Relaxed point defects in Ba3H2As4O14 (C2/c)

Each is one defect in a periodic cell, named by the atoms that it adds and removes. Nearby atoms may have rearranged, and its site needn't be the most stable one. Unless it was free, the lattice is the bulk crystal's, which may come from another functional.

As in place of one O atom (As25Ba18H12O83, charge +2, atomic moments summing to 0.6 μB), loosely relaxed in r2SCAN:
138
Lattice="-12.057 0 0.0506 -6.0285 12.5416 0.0253 4.0553 0 -13.8091" pbc="T T T"
O -0.485 6.271 -13.657
O -6.702 2.012 -13.619
O -6.474 10.425 -13.435
As -2.004 10.566 -13.368
As -1.981 2.29 -13.287
Ba 0.984 4.189 -13.223
O -3.29 6.182 -13.212
As -7.988 6.48 -13.227
Ba -4.937 8.307 -13.027
O -9.297 10.368 -13.044
Ba -11.036 12.443 -12.899
O -1.919 0.763 -12.276
O -2.029 9.069 -12.336
O -13.763 11.848 -12.278
O -1.653 3.563 -12.246
O -8.008 4.952 -12.177
O -7.688 7.738 -12.16
O 0.856 0.523 -11.942
O -11.339 8.885 -11.796
O -5.269 4.674 -11.723
Ba -8.708 1.546 -11.462
As -0.618 0.396 -11.185
As -12.838 8.77 -11.08
As -6.754 4.693 -10.993
O -11.048 5.819 -10.827
H -11.843 6.445 -10.688
O -4.888 10.042 -10.662
O -5.784 1.21 -10.595
H -5.701 10.656 -10.604
O 1.373 3.172 -10.449
Ba -2.897 5.181 -10.389
O -1.117 7.278 -10.429
O -7.024 11.502 -10.383
H -6.084 2.124 -10.341
Ba -8.995 9.301 -10.331
O -4.697 7.384 -10.201
H 0.074 2.233 -10.072
O -7.22 3.327 -10.137
O -10.972 11.347 -10.092
H -11.928 10.633 -9.982
O -0.665 1.57 -9.9
H -6.046 6.533 -9.903
O -6.847 5.932 -9.786
O -12.937 9.94 -9.84
As -11.123 4.584 -9.611
As -5.113 8.816 -9.459
As -5.47 0.152 -9.159
O -0.57 4.602 -8.961
O -6.609 8.98 -8.771
O -3.869 0.837 -8.692
As -8.771 0.255 -8.507
O -4.22 3.649 -8.547
O -9.893 4.925 -8.42
O -10.214 7.73 -8.4
O -3.868 9.139 -8.236
O -4.21 11.88 -8.035
Ba -7.224 12.486 -7.659
As -3.983 2.281 -7.607
Ba -12.975 8.239 -7.606
Ba -6.964 4.213 -7.513
O -2.686 6.219 -7.455
O -8.75 10.316 -7.458
O -8.839 1.684 -7.372
As -9.988 6.427 -7.367
O -5.496 6.328 -7.063
O -11.553 10.418 -6.991
As -3.934 10.426 -7.022
O 0.472 1.876 -6.897
O -2.534 2.108 -6.798
O -5.374 2.054 -6.668
O -8.509 6.227 -6.623
As -3.984 6.114 -6.393
O -11.322 6.274 -6.365
As -10.02 10.197 -6.369
O -14.445 10.447 -6.41
Ba -1.02 4.255 -6.335
As -10.125 1.736 -6.107
Ba -7.059 8.368 -6.148
O -5.298 10.425 -6.1
Ba -12.758 12.516 -5.775
O -9.926 3.354 -5.427
O -3.968 7.679 -5.421
O -10.01 11.793 -5.446
O -3.761 4.838 -5.33
O -9.754 8.961 -5.277
O -9.645 0.534 -5.078
O -7.274 12.096 -4.969
O -7.247 3.637 -4.869
O -13.272 7.959 -4.895
As -2.718 8.033 -4.256
As -8.774 12.205 -4.278
As -8.745 3.779 -4.172
O -1.169 2.682 -4.066
H -1.918 2.026 -3.899
O -7.152 6.787 -3.861
H -7.908 6.136 -3.744
O -3.216 1.091 -3.568
O -13.084 10.958 -3.619
O -9.234 5.209 -3.483
O -12.808 5.316 -3.547
H -13.867 10.313 -3.548
O -15.181 9.442 -3.402
O -6.888 9.411 -3.409
Ba -4.982 3.3 -3.333
Ba -11.057 7.428 -3.35
Ba -5 11.404 -3.342
O -6.797 1.057 -3.217
H -2.128 6.166 -3.178
H -8.18 10.325 -3.151
H -8.146 1.942 -3.004
O -2.862 6.825 -3.012
O -8.93 10.996 -3.039
O -8.916 2.595 -2.918
As -1.183 3.904 -2.832
As -7.283 7.995 -2.612
As -13.257 12.186 -2.392
O -2.654 3.896 -2.075
O -0.216 0.622 -1.92
O -8.782 7.894 -1.912
O -14.783 12.09 -1.761
O -11.897 3.452 -1.748
O -6.358 4.826 -1.555
O -6.036 7.634 -1.461
O -12.315 8.997 -1.383
O -12.023 11.812 -1.235
As -12.073 1.907 -0.842
Ba -9.198 12.54 -0.775
O -4.802 2.183 -0.617
Ba -9.09 4.233 -0.6
Ba -15.078 8.419 -0.615
O -16.827 10.46 -0.577
As -6.066 6.086 -0.485
O -10.753 6.32 -0.477
As -12.048 10.231 -0.281
O -7.578 10.449 -0.233
O -13.552 6.288 -0.09
O -7.599 2.091 -0.024
O -1.469 2.089 -0.045

As in place of one O atom (As25Ba18H12O83, charge +4, atomic moments summing to 0.8 μB), loosely relaxed in r2SCAN:
138
Lattice="-12.057 0 0.0506 -6.0285 12.5416 0.0253 4.0553 0 -13.8091" pbc="T T T"
O 2.769 1.806 -13.698
O -6.423 2.29 -13.588
O -6.788 10.543 -13.617
O -0.4 6.315 -13.461
As -2.015 2.36 -13.368
As -1.937 10.665 -13.308
As -8.052 6.517 -13.192
Ba 1.077 4.136 -13.075
O -3.237 6.321 -13.081
Ba -5.067 8.387 -13.073
Ba -4.997 0.032 -13.013
O -2.075 0.791 -12.395
O -1.915 9.109 -12.355
O -1.722 3.593 -12.273
O -8.086 4.926 -12.248
O -13.684 11.921 -12.18
O -7.85 7.759 -12.083
O 0.669 0.488 -11.882
O -5.315 4.621 -11.786
O -11.202 8.945 -11.828
As -0.854 0.37 -11.22
As -12.712 8.74 -11.155
As -6.83 4.506 -11.123
O -5.085 9.981 -10.78
O -5.078 1.593 -10.726
H -5.877 10.593 -10.665
H -5.871 2.214 -10.636
O -10.956 5.773 -10.6
H -11.784 6.384 -10.564
O -7.292 11.464 -10.466
O -7.254 3.043 -10.414
O -0.99 7.285 -10.438
Ba -9.063 0.754 -10.349
O 1.275 3.054 -10.295
Ba -3.015 5.143 -10.34
O -4.825 7.31 -10.304
O -10.865 11.493 -10.234
Ba -8.987 9.247 -10.098
H -0.199 2.173 -10.042
H -12.149 10.585 -9.979
O -0.963 1.542 -9.93
H -6.211 6.324 -9.92
O -12.883 9.896 -9.86
O -6.916 5.628 -9.785
As -5.219 0.383 -9.483
As -11.19 4.473 -9.476
As -5.182 8.748 -9.544
O -0.64 4.602 -8.855
O -6.721 0.55 -8.773
O -6.649 8.899 -8.791
O -4.252 3.465 -8.376
O -3.923 9.122 -8.393
O -4.349 11.902 -8.449
O -3.982 0.671 -8.294
O -9.948 4.714 -8.213
O -9.237 7.446 -8.005
Ba -6.935 3.734 -7.679
Ba -13.292 8.282 -7.596
Ba -7.109 12.374 -7.632
O -2.877 6.147 -7.533
O -8.718 10.269 -7.38
As -4.025 10.647 -7.388
As -3.968 2.21 -7.296
As -9.926 6.188 -7.212
O -5.685 6.012 -6.944
O -11.489 10.106 -6.942
O -8.778 1.736 -6.75
O 0.402 1.895 -6.823
O -14.563 10.527 -6.662
O -2.458 2.013 -6.635
As -4.108 5.981 -6.4
O -11.355 6.364 -6.396
As -9.962 10.078 -6.274
O -5.291 10.486 -6.29
O -5.278 2.101 -6.241
Ba -1.126 4.252 -6.232
Ba -6.994 8.301 -6.198
O -8.657 5.573 -6.091
Ba -12.764 12.353 -6.092
As -10.224 1.942 -5.979
O -4.122 7.57 -5.466
O -10.334 3.596 -5.263
O -3.701 4.779 -5.301
O -10.077 11.663 -5.34
O -9.598 8.872 -5.169
O -13.427 7.888 -4.932
O -7.332 11.999 -4.933
O -7.579 3.469 -4.668
As -8.913 4.452 -4.731
O -10.229 1.033 -4.458
As -2.878 7.951 -4.297
As -8.823 12.146 -4.22
H -7.343 1.896 -3.865
O -1.119 2.699 -3.853
H -1.866 2.015 -3.737
O -6.937 6.633 -3.724
O -13.729 11.37 -3.708
O -6.702 1.186 -3.601
O -3.146 1.061 -3.498
O -12.887 5.344 -3.46
H -7.656 6 -3.484
H -14.224 10.536 -3.485
Ba -5.169 11.153 -3.492
O -9.283 5.303 -3.363
Ba -11.077 7.425 -3.393
O -15.373 9.336 -3.42
O -6.919 9.276 -3.422
Ba -4.963 3.393 -3.335
H -2.219 6.152 -3.169
H -8.218 10.25 -3.119
O -3.01 6.753 -3.041
O -8.885 10.972 -2.927
As -10.004 1.745 -2.767
As -1.25 3.97 -2.675
As -7.188 7.893 -2.533
As -13.3 12.448 -2.384
O -11.583 11.684 -2.185
O -9.192 0.334 -2.148
O -11.596 1.151 -2.012
O -2.723 3.87 -1.934
O -8.69 7.717 -1.856
O -12.265 8.884 -1.627
O -12.023 3.717 -1.437
O -6.265 4.908 -1.393
O -5.931 7.684 -1.351
As -11.99 10.402 -1.006
O -13.589 11.05 -0.768
Ba -3.198 0.047 -0.735
Ba -15.092 8.415 -0.696
As -11.916 2.161 -0.581
O -4.774 2.207 -0.619
Ba -8.946 4.528 -0.612
O -16.798 10.615 -0.576
O -10.774 6.431 -0.4
O -7.577 2.188 -0.271
As -5.978 6.159 -0.305
O -13.591 6.31 -0.113
O -7.528 10.557 -0.14

As in place of one O atom (As25Ba18H12O83, charge -2, atomic moments summing to 0.6 μB), loosely relaxed in r2SCAN:
138
Lattice="-12.057 0 0.0506 -6.0285 12.5416 0.0253 4.0553 0 -13.8091" pbc="T T T"
O -6.515 2.003 -13.656
O -6.488 10.287 -13.731
O -0.458 6.201 -13.566
As -2.015 2.166 -13.387
As -1.907 10.538 -13.363
O 2.73 1.895 -13.327
O -9.31 10.293 -13.255
O -3.263 6.159 -13.202
As -7.97 6.425 -13.227
Ba 1.018 4.036 -13.127
Ba -10.958 12.43 -13.062
Ba -4.947 8.251 -13.023
O -2.078 0.606 -12.449
O -1.934 8.99 -12.369
O -1.791 3.458 -12.345
O -7.922 4.853 -12.307
O -13.62 11.778 -12.238
O -7.722 7.679 -12.139
O 0.609 0.17 -11.97
O -5.189 4.508 -11.745
O -11.274 8.68 -11.723
As -0.88 0.198 -11.21
As -6.721 4.446 -11.105
As -12.806 8.621 -11.085
O -5.214 1.471 -10.816
O -11.092 5.382 -10.818
O -5.181 9.785 -10.753
Ba -9.143 0.701 -10.66
H -5.984 2.124 -10.679
O 0.964 2.807 -10.702
H -5.982 10.422 -10.663
H -11.596 6.151 -10.491
O -7.303 11.241 -10.525
H 0.126 2.286 -10.409
O -7.237 3.023 -10.406
Ba -2.731 4.975 -10.322
O -1.207 7.267 -10.286
O -4.732 7.201 -10.212
Ba -9.014 9.21 -10.215
O -10.808 11.424 -10.224
O -1.001 1.381 -10.026
H -5.992 6.293 -10.023
H -12.163 10.531 -10.02
O -6.805 5.69 -9.897
O -12.939 9.894 -9.903
As -5.302 0.304 -9.528
As -5.221 8.617 -9.461
As -10.893 4.188 -9.416
O -6.836 0.313 -8.904
O -0.41 4.332 -8.806
O -6.73 8.694 -8.772
O -4.462 11.826 -8.706
O -4.387 3.677 -8.553
O -9.798 5.977 -8.57
O -4.121 0.831 -8.357
O -3.984 9.104 -8.333
As -9.119 2.365 -7.983
Ba -1.137 0.067 -7.673
O -10.252 8.45 -7.732
As -4.116 2.434 -7.46
Ba -13.145 8.428 -7.524
O -8.723 10.514 -7.47
As -4.033 10.75 -7.506
Ba -6.985 4.605 -7.377
O -2.611 6.227 -7.37
O -5.405 6.63 -7.111
As -9.976 6.822 -7.13
O -11.623 10.543 -7.07
O -14.54 10.688 -6.85
O -2.586 2.288 -6.824
As -10.086 10.094 -6.565
O -5.39 2.369 -6.366
As -3.959 6.25 -6.372
O -8.551 6.594 -6.255
O -5.237 10.711 -6.336
Ba -6.887 0.138 -6.156
O 0.174 1.75 -6.194
Ba -0.894 4.279 -6.206
O -11.353 6.49 -6.204
As -10.217 1.883 -6.062
Ba -6.979 8.724 -6.042
O -10.148 11.834 -5.476
O -3.919 7.78 -5.378
O -3.912 4.953 -5.318
O -9.722 9.163 -5.203
O -9.494 0.745 -5.04
O -10.266 3.499 -5.044
O -7.42 3.807 -4.857
O -7.402 11.922 -4.934
O -13.268 8.094 -4.819
As -8.936 12.132 -4.322
As -2.712 8.118 -4.174
As -8.892 3.903 -4.088
O -1.218 2.676 -3.91
O -13.186 11.074 -3.874
H -1.957 1.981 -3.776
O -7.026 6.865 -3.832
H -7.788 6.223 -3.73
H -13.927 10.417 -3.703
O -3.201 1.053 -3.55
Ba -5.031 3.239 -3.468
Ba -5.018 11.663 -3.511
Ba -10.955 7.458 -3.446
O -6.762 1.132 -3.342
O -12.857 5.293 -3.339
O -9.194 5.338 -3.281
O -15.245 9.511 -3.339
O -6.752 9.483 -3.294
H -14.11 6.204 -3.076
H -8.305 10.347 -3.087
H -8.146 2.052 -3
O -2.826 6.855 -2.989
O -9.072 10.97 -2.998
O -8.888 2.698 -2.826
As -1.265 3.861 -2.655
As -7.168 8.047 -2.558
As -13.27 12.251 -2.593
O -2.784 3.826 -1.99
O -8.686 7.956 -1.9
O -14.782 12.167 -1.922
O -0.29 0.608 -1.681
O -6.291 4.812 -1.556
O -12.419 8.959 -1.632
O -12.043 11.768 -1.453
O -12.087 3.426 -1.449
O -5.95 7.614 -1.393
Ba -9.126 12.525 -0.764
O -4.761 2.082 -0.632
Ba -9.056 4.231 -0.586
Ba -15.076 8.337 -0.599
O -16.758 10.435 -0.599
As -12.079 1.842 -0.531
O -10.721 6.371 -0.479
As -12.087 10.18 -0.53
As -6.019 6.036 -0.446
O -7.577 2.017 -0.277
O -13.537 6.232 -0.089
O -7.517 10.426 -0.138

As in place of one Ba atom (As25Ba17H12O84, charge +3), loosely relaxed in r2SCAN:
138
Lattice="-12.057 0 0.0506 -6.0285 12.5416 0.0253 4.0553 0 -13.8091" pbc="T T T"
O -6.463 1.97 -13.676
O -0.471 6.207 -13.661
O -6.483 10.407 -13.666
As -1.971 10.627 -13.353
O 2.781 1.99 -13.304
As -1.993 2.274 -13.275
O -3.275 6.203 -13.211
As -8.005 6.501 -13.17
O -9.288 10.374 -13.202
Ba 1.123 4.137 -13.082
Ba -4.973 8.287 -13.06
Ba -10.972 12.454 -13.029
O -2.072 0.736 -12.283
O -1.974 9.094 -12.336
O -1.697 3.543 -12.226
O -13.725 11.886 -12.237
O -8.084 5.016 -12.112
O -7.692 7.797 -12.149
O 0.664 0.447 -11.869
O -5.361 4.75 -11.742
O -11.285 8.862 -11.749
As -0.821 0.357 -11.14
As -12.808 8.758 -11.101
As -6.825 4.556 -10.982
O -5.357 1.5 -10.804
O -5.014 9.969 -10.794
H -6.151 2.236 -10.69
O -11.129 5.807 -10.749
H -5.775 10.604 -10.661
Ba -9.074 0.939 -10.565
H -11.923 6.425 -10.639
O -7.254 3.019 -10.49
Ba -2.967 5.231 -10.546
O 1.111 3.123 -10.407
O -1.15 7.324 -10.374
Ba -8.937 9.346 -10.312
O -7.211 11.479 -10.312
O -4.734 7.314 -10.232
H -0.182 2.237 -10.061
O -10.855 11.479 -10.083
O -0.915 1.564 -9.881
H -12.165 10.555 -9.888
O -12.949 9.917 -9.814
H -6.214 6.28 -9.721
As -11.255 4.551 -9.557
O -6.935 5.611 -9.604
As -5.494 0.357 -9.544
As -5.122 8.77 -9.534
O -4.426 3.652 -9.003
O -7.029 0.262 -8.912
O -0.637 4.746 -8.8
O -6.607 8.895 -8.809
O -9.831 4.822 -8.568
O -4.262 11.982 -8.466
O -3.885 9.171 -8.362
O -4.524 0.923 -8.155
O -9.222 7.579 -8.112
As -4.25 2.631 -7.74
Ba -13.265 8.259 -7.603
Ba -6.93 12.517 -7.579
O 0.975 2.375 -7.411
O -3.079 5.951 -7.369
As -9.675 6.149 -7.43
O -8.689 10.457 -7.38
As -3.945 10.733 -7.395
O -8.172 2.931 -7.219
O -11.496 10.154 -7.003
O -2.872 2.469 -6.838
O -5.709 2.93 -6.666
O -14.489 10.532 -6.666
As -7.027 4.177 -6.556
O -5.846 5.569 -6.641
As -9.689 2.286 -6.479
O -8.256 5.514 -6.55
O -11.006 6.2 -6.43
As -9.969 10.165 -6.331
O -5.239 10.588 -6.318
Ba -0.964 4.318 -6.187
Ba -7.024 8.49 -6.224
Ba -12.785 12.473 -6.235
As -4.147 5.747 -6.115
O -9.252 0.894 -5.71
O -10.128 11.736 -5.371
O -4.315 7.358 -5.333
O -10.008 3.539 -5.235
O -9.593 8.966 -5.22
O -3.713 4.64 -4.971
O -13.559 7.621 -5.038
O -7.366 12.162 -4.957
O -7.226 3.876 -4.819
As -2.94 7.85 -4.284
As -8.869 12.196 -4.247
O -1.103 2.627 -3.972
As -8.818 3.868 -4.02
O -7.113 6.872 -3.909
O -13.191 10.945 -3.921
H -1.868 1.991 -3.838
H -13.957 10.294 -3.848
H -7.831 6.213 -3.727
O -15.335 9.346 -3.594
O -3.277 1.091 -3.547
O -6.883 1.024 -3.428
O -12.83 5.244 -3.374
O -6.83 9.471 -3.399
Ba -5.087 11.504 -3.364
O -9.192 5.312 -3.328
Ba -11.073 7.45 -3.286
H -7.784 1.788 -3.203
H -2.197 6.106 -3.08
H -8.197 10.35 -3.117
Ba -4.975 3.164 -3.039
O -2.969 6.74 -2.951
O -8.942 11.012 -2.981
O -8.635 2.609 -2.937
As -1.152 3.8 -2.671
As -7.24 8.051 -2.62
As -13.321 12.099 -2.625
O -8.751 7.937 -1.951
O -14.83 12.041 -1.964
O -2.63 3.69 -1.931
O -0.329 0.599 -1.649
O -6.396 4.85 -1.574
O -12.404 9.007 -1.572
O -11.946 3.375 -1.514
O -6.008 7.64 -1.466
O -12.054 11.783 -1.501
Ba -3.044 0.036 -0.704
Ba -15.109 8.404 -0.617
O -16.806 10.507 -0.578
As -12.042 1.827 -0.509
O -4.741 2.143 -0.522
Ba -9.122 4.221 -0.542
As -6.058 6.084 -0.489
O -10.79 6.351 -0.458
As -12.07 10.229 -0.47
O -7.544 2.101 -0.174
O -7.552 10.444 -0.181
O -13.572 6.333 -0.046

As in place of one Ba atom (As25Ba17H12O84, charge +1), loosely relaxed in r2SCAN:
138
Lattice="-12.057 0 0.0506 -6.0285 12.5416 0.0253 4.0553 0 -13.8091" pbc="T T T"
O -6.435 2.031 -13.669
O -6.478 10.425 -13.7
O -0.447 6.247 -13.61
As -1.961 2.303 -13.298
O -9.283 10.382 -13.274
As -1.947 10.667 -13.301
O 2.801 2.026 -13.247
O -3.262 6.21 -13.221
As -7.979 6.481 -13.18
Ba -4.965 8.312 -13.07
Ba -10.949 12.481 -13.068
Ba 1.124 4.142 -13.045
O -2.025 0.749 -12.323
O -1.973 9.113 -12.307
O -1.637 3.548 -12.226
O -8.038 4.967 -12.166
O -13.724 11.923 -12.176
O -7.672 7.759 -12.136
O 0.706 0.463 -11.826
O -5.298 4.664 -11.82
O -11.279 8.817 -11.766
As -0.802 0.361 -11.146
As -6.763 4.501 -11.051
As -12.795 8.724 -11.101
O -5.171 1.487 -10.788
O -5.115 9.936 -10.777
H -5.955 2.17 -10.694
O -11.065 5.767 -10.68
H -11.839 6.405 -10.591
H -5.879 10.577 -10.635
O -7.171 2.988 -10.487
Ba -2.957 5.19 -10.506
O -1.143 7.29 -10.39
Ba -9.044 1.003 -10.341
O 1.149 3.117 -10.277
O -4.734 7.301 -10.282
Ba -8.985 9.279 -10.274
O -7.233 11.474 -10.35
O -10.773 11.431 -10.184
H -0.18 2.227 -10.013
O -0.932 1.559 -9.886
H -6.142 6.289 -9.869
H -12.143 10.527 -9.911
O -12.907 9.882 -9.807
O -6.847 5.608 -9.714
As -5.338 0.301 -9.551
As -5.17 8.722 -9.532
As -11.247 4.553 -9.442
O -6.876 0.244 -8.946
O -4.237 3.586 -8.835
O -0.703 4.719 -8.823
O -6.664 8.759 -8.807
O -3.93 9.13 -8.379
O -4.273 11.951 -8.394
O -10.002 4.839 -8.27
O -9.977 7.667 -8.278
O -4.309 0.8 -8.207
As -4.109 2.486 -7.62
Ba -13.108 8.211 -7.563
Ba -7.055 12.498 -7.561
O -8.587 2.077 -7.351
O -2.928 6.05 -7.356
O -8.745 10.417 -7.399
As -3.998 10.66 -7.36
As -9.91 6.339 -7.265
O 0.581 2.074 -7.118
As -6.793 4.164 -6.951
O -11.564 10.309 -7.011
O -2.709 2.255 -6.765
O -5.688 5.628 -6.659
O -5.518 2.757 -6.584
O -14.543 10.461 -6.633
O -8.446 6.026 -6.49
As -9.955 1.878 -6.408
Ba -6.959 0.02 -6.284
O -11.266 6.329 -6.26
As -10.04 10.224 -6.348
O -5.315 10.485 -6.327
Ba -0.903 4.213 -6.173
Ba -7.079 8.431 -6.191
As -4.036 5.826 -6.138
O -10.029 3.458 -5.409
O -10.142 11.787 -5.368
O -9.729 0.64 -5.301
O -4.241 7.425 -5.327
O -7.201 3.908 -5.155
O -9.696 9.001 -5.25
O -3.603 4.679 -5.021
O -13.507 7.796 -4.953
O -7.386 12.138 -4.921
As -8.762 3.977 -4.387
As -2.919 7.938 -4.251
As -8.89 12.201 -4.223
O -1.112 2.627 -3.901
O -7.016 6.875 -3.87
O -13.215 10.986 -3.936
H -1.88 1.992 -3.774
H -7.792 6.249 -3.787
H -13.97 10.343 -3.815
O -9.148 5.366 -3.578
O -6.785 1.052 -3.525
O -3.271 1.097 -3.502
O -15.377 9.395 -3.504
Ba -11.076 7.438 -3.41
O -6.849 9.499 -3.366
Ba -5.054 11.612 -3.44
H -7.906 2.047 -3.34
O -12.846 5.26 -3.346
Ba -4.996 3.2 -3.16
O -8.55 2.825 -3.126
H -2.184 6.147 -3.09
H -8.209 10.368 -3.086
O -8.978 11.009 -2.961
O -2.951 6.785 -2.947
As -13.279 12.198 -2.683
As -1.188 3.827 -2.634
As -7.213 8.061 -2.601
O -8.731 7.893 -1.956
O -14.781 12.176 -1.99
O -2.676 3.728 -1.909
O -0.311 0.638 -1.599
O -6.321 4.877 -1.567
O -12.368 9.02 -1.624
O -11.98 3.426 -1.464
O -12.031 11.816 -1.538
O -5.983 7.676 -1.43
Ba -3.014 0.069 -0.68
Ba -9.085 4.257 -0.685
O -4.727 2.167 -0.56
Ba -15.089 8.433 -0.621
As -12.032 1.874 -0.464
As -6.019 6.109 -0.47
O -10.767 6.357 -0.471
As -12.056 10.262 -0.539
O -16.766 10.545 -0.507
O -7.527 2.161 -0.169
O -7.521 10.474 -0.15
O -13.557 6.334 -0.035

As in place of one Ba atom (As25Ba17H12O84, charge +2, atomic moments summing to 0.8 μB), loosely relaxed in r2SCAN:
138
Lattice="-12.057 0 0.0506 -6.0285 12.5416 0.0253 4.0553 0 -13.8091" pbc="T T T"
O -6.457 1.996 -13.683
O -6.484 10.425 -13.671
O -0.457 6.238 -13.641
O 2.786 2 -13.307
As -1.972 2.286 -13.3
As -1.958 10.636 -13.344
O -3.266 6.204 -13.216
As -7.99 6.494 -13.173
O -9.292 10.381 -13.232
Ba 1.123 4.145 -13.083
Ba -4.965 8.298 -13.075
Ba -10.967 12.474 -13.04
O -2.042 0.735 -12.321
O -1.972 9.092 -12.336
O -1.66 3.54 -12.235
O -13.728 11.891 -12.219
O -8.061 4.994 -12.134
O -7.681 7.784 -12.144
O 0.685 0.441 -11.864
O -5.336 4.699 -11.757
O -11.281 8.816 -11.763
As -0.811 0.349 -11.157
As -12.804 8.721 -11.113
As -6.805 4.536 -10.998
O -5.309 1.499 -10.788
O -5.048 9.961 -10.797
H -6.101 2.213 -10.667
O -11.106 5.779 -10.715
H -5.817 10.591 -10.665
H -11.903 6.395 -10.619
Ba -9.058 0.947 -10.516
O -7.233 3.013 -10.465
Ba -2.975 5.189 -10.502
O 1.135 3.095 -10.382
O -1.152 7.291 -10.386
O -4.729 7.312 -10.257
Ba -8.954 9.32 -10.302
O -7.222 11.47 -10.34
O -10.846 11.451 -10.156
H -0.178 2.222 -10.067
O -0.923 1.558 -9.904
H -12.155 10.533 -9.925
H -6.189 6.293 -9.775
O -12.926 9.884 -9.826
O -6.909 5.622 -9.647
As -5.436 0.325 -9.546
As -11.257 4.517 -9.528
As -5.138 8.755 -9.542
O -6.975 0.247 -8.924
O -4.307 3.605 -8.859
O -0.672 4.685 -8.829
O -6.632 8.843 -8.827
O -9.9 4.776 -8.461
O -3.905 9.175 -8.381
O -4.252 11.998 -8.442
O -4.415 0.827 -8.192
O -9.37 7.572 -8.156
Ba -0.967 0.011 -7.593
As -4.195 2.521 -7.632
Ba -13.246 8.255 -7.583
O -3.024 6.045 -7.39
As -9.753 6.166 -7.371
O -8.722 10.457 -7.39
As -3.983 10.722 -7.388
O 0.792 2.247 -7.235
O -8.327 2.575 -7.097
O -11.536 10.225 -7.009
O -2.787 2.295 -6.775
As -7.037 4.138 -6.745
O -5.614 2.755 -6.581
O -5.799 5.65 -6.616
O -14.533 10.515 -6.646
O -8.372 5.567 -6.482
As -9.835 2.111 -6.351
O -11.123 6.256 -6.417
Ba -6.864 0.002 -6.259
As -10.009 10.203 -6.34
O -5.3 10.556 -6.349
Ba -0.981 4.28 -6.197
As -4.127 5.812 -6.162
Ba -7.062 8.446 -6.243
O -9.536 0.719 -5.485
O -10.146 11.769 -5.369
O -4.262 7.424 -5.339
O -10.066 3.477 -5.187
O -9.641 8.988 -5.241
O -7.222 3.881 -4.957
O -3.633 4.686 -5.046
O -13.511 7.715 -4.997
O -7.381 12.178 -4.948
As -2.916 7.904 -4.28
As -8.885 12.216 -4.243
As -8.775 3.911 -4.125
O -1.108 2.638 -3.949
O -7.074 6.902 -3.898
O -13.203 10.982 -3.924
H -1.875 2.004 -3.813
H -13.963 10.325 -3.831
H -7.808 6.245 -3.746
O -15.325 9.387 -3.559
O -3.281 1.106 -3.524
Ba -5.05 11.576 -3.458
O -6.855 1.055 -3.444
O -12.821 5.265 -3.377
O -9.15 5.353 -3.415
O -6.822 9.51 -3.384
Ba -11.067 7.456 -3.339
H -7.754 1.878 -3.215
Ba -4.966 3.221 -3.138
H -2.185 6.138 -3.096
H -8.182 10.382 -3.112
O -8.536 2.714 -2.964
O -2.953 6.772 -2.96
O -8.952 11.02 -2.985
As -1.158 3.829 -2.669
As -7.224 8.082 -2.616
As -13.315 12.146 -2.636
O -8.741 7.951 -1.959
O -14.821 12.1 -1.965
O -2.642 3.735 -1.935
O -0.311 0.618 -1.657
O -6.349 4.872 -1.578
O -12.38 9.018 -1.59
O -11.956 3.405 -1.504
O -12.051 11.805 -1.51
O -5.999 7.671 -1.448
Ba -3.034 0.052 -0.71
O -4.737 2.162 -0.564
Ba -9.098 4.241 -0.595
Ba -15.095 8.419 -0.636
O -16.782 10.524 -0.555
As -12.037 1.85 -0.517
As -6.037 6.106 -0.485
O -10.774 6.354 -0.46
As -12.066 10.248 -0.494
O -7.539 2.126 -0.166
O -7.538 10.457 -0.177
O -13.561 6.335 -0.042
